Relaxed structures: Fm-3m Cu(111) on R3m InSe(0001)

7 cells of Cu(111) on 3 of InSe(0001), with [2-31] along [10-10]; the film is strained by +4.3% and +4.3% in the plane and −2.9% along its normal. The learned potential PET-MAD placed the film on the substrate, for up to three pairs of terminations. DFT then relaxed up to 6 Å on each side of the interface, with the rest of the substrate held and the rest of the film rigid, and the same atoms of each slab alone.

The interface (Cu42In18Se18), relaxed in r2SCAN+rVV10:
78
Lattice="0 6.9663 0 -6.033 -3.4832 0 0 0 48" pbc="T T F"
Se -6.028 -3.477 6.781
Se -4.017 0.006 6.781
Se -2.006 3.489 6.781
In -6.028 -1.155 8.055
In -2.006 -1.155 8.055
In -4.017 2.328 8.055
In -2.011 -1.161 10.85
In -4.022 2.322 10.85
In 0 2.322 10.85
Se -4.022 0 12.12
Se 0 0 12.12
Se -2.011 3.483 12.12
Se -2.011 -1.161 15.225
Se -4.022 2.322 15.225
Se 0 2.322 15.225
In -4.022 -2.322 16.494
In -2.011 1.161 16.494
In 0 4.644 16.494
In -4.022 -2.322 19.282
In -2.011 1.161 19.282
In 0 4.644 19.282
Se -2.011 -1.161 20.553
Se -4.022 2.322 20.553
Se 0 2.322 20.553
Se -4.022 -2.322 23.657
Se -2.011 1.161 23.657
Se 0 4.644 23.657
In -4.026 0 24.921
In -6.03 3.481 24.922
In -2.011 3.487 24.919
In -4.049 -0.062 27.729
In -5.913 3.422 27.726
In -1.965 3.551 27.728
Se -1.964 1.145 28.925
Se -5.983 1.144 29.234
Se -3.98 4.625 29.227
Cu -1.93 1.202 31.347
Cu -5.374 -1.796 31.406
Cu -2.794 -1.278 31.415
Cu -4.52 0.721 31.417
Cu -3.638 3.193 31.403
Cu -1.05 3.693 31.416
Cu -0.213 6.167 31.423
Cu -0.781 2.185 33.348
Cu -4.231 -0.777 33.371
Cu -1.647 -0.285 33.355
Cu -5.944 1.206 33.411
Cu -3.356 1.707 33.352
Cu -5.086 3.681 33.37
Cu -2.485 4.186 33.375
Cu -3.07 0.22 35.35
Cu -0.484 0.704 35.349
Cu -3.935 4.694 35.343
Cu -5.663 -0.297 35.355
Cu -4.786 2.204 35.362
Cu -2.205 2.692 35.353
Cu -1.354 5.193 35.36
Cu -5.369 -1.777 37.34
Cu -2.784 -1.28 37.34
Cu -4.507 0.711 37.34
Cu -1.922 1.208 37.34
Cu -3.646 3.199 37.34
Cu -1.06 3.696 37.34
Cu -0.198 6.184 37.34
Cu -4.215 -0.782 39.322
Cu -1.63 -0.284 39.322
Cu -5.939 1.209 39.322
Cu -3.353 1.706 39.322
Cu -0.768 2.204 39.322
Cu -5.077 3.697 39.322
Cu -2.492 4.194 39.322
Cu -5.653 -0.284 41.284
Cu -3.067 0.214 41.284
Cu -0.482 0.711 41.284
Cu -4.791 2.204 41.284
Cu -2.205 2.702 41.284
Cu -3.929 4.692 41.284
Cu -1.343 5.19 41.284

The strained slab of Fm-3m Cu(111) alone (Cu42), relaxed in r2SCAN+rVV10:
42
Lattice="0 6.9663 0 -6.033 -3.4832 0 0 0 23.04" pbc="T T F"
Cu -5.353 -1.785 6.588
Cu -2.768 -1.287 6.588
Cu -4.492 0.705 6.588
Cu -1.906 1.201 6.587
Cu -3.628 3.192 6.587
Cu -1.043 3.69 6.588
Cu -0.182 6.177 6.588
Cu -4.205 -0.788 8.55
Cu -5.065 3.69 8.549
Cu -1.619 -0.29 8.55
Cu -5.928 1.202 8.55
Cu -3.343 1.7 8.551
Cu -0.757 2.197 8.551
Cu -2.48 4.188 8.55
Cu -5.642 -0.29 10.531
Cu -3.056 0.208 10.53
Cu -0.469 0.705 10.53
Cu -4.779 2.199 10.531
Cu -2.193 2.696 10.53
Cu -3.917 4.687 10.53
Cu -1.332 5.185 10.531
Cu -5.355 -1.782 12.509
Cu -2.769 -1.284 12.509
Cu -4.493 0.707 12.509
Cu -1.907 1.204 12.509
Cu -3.631 3.194 12.509
Cu -1.045 3.692 12.509
Cu -0.183 6.18 12.509
Cu -4.201 -0.786 14.49
Cu -1.615 -0.288 14.49
Cu -5.924 1.205 14.49
Cu -3.339 1.702 14.49
Cu -0.753 2.2 14.49
Cu -5.062 3.693 14.49
Cu -2.477 4.19 14.49
Cu -5.638 -0.288 16.453
Cu -3.052 0.209 16.453
Cu -0.467 0.707 16.453
Cu -4.776 2.2 16.453
Cu -2.191 2.697 16.453
Cu -3.914 4.688 16.453
Cu -1.329 5.185 16.453
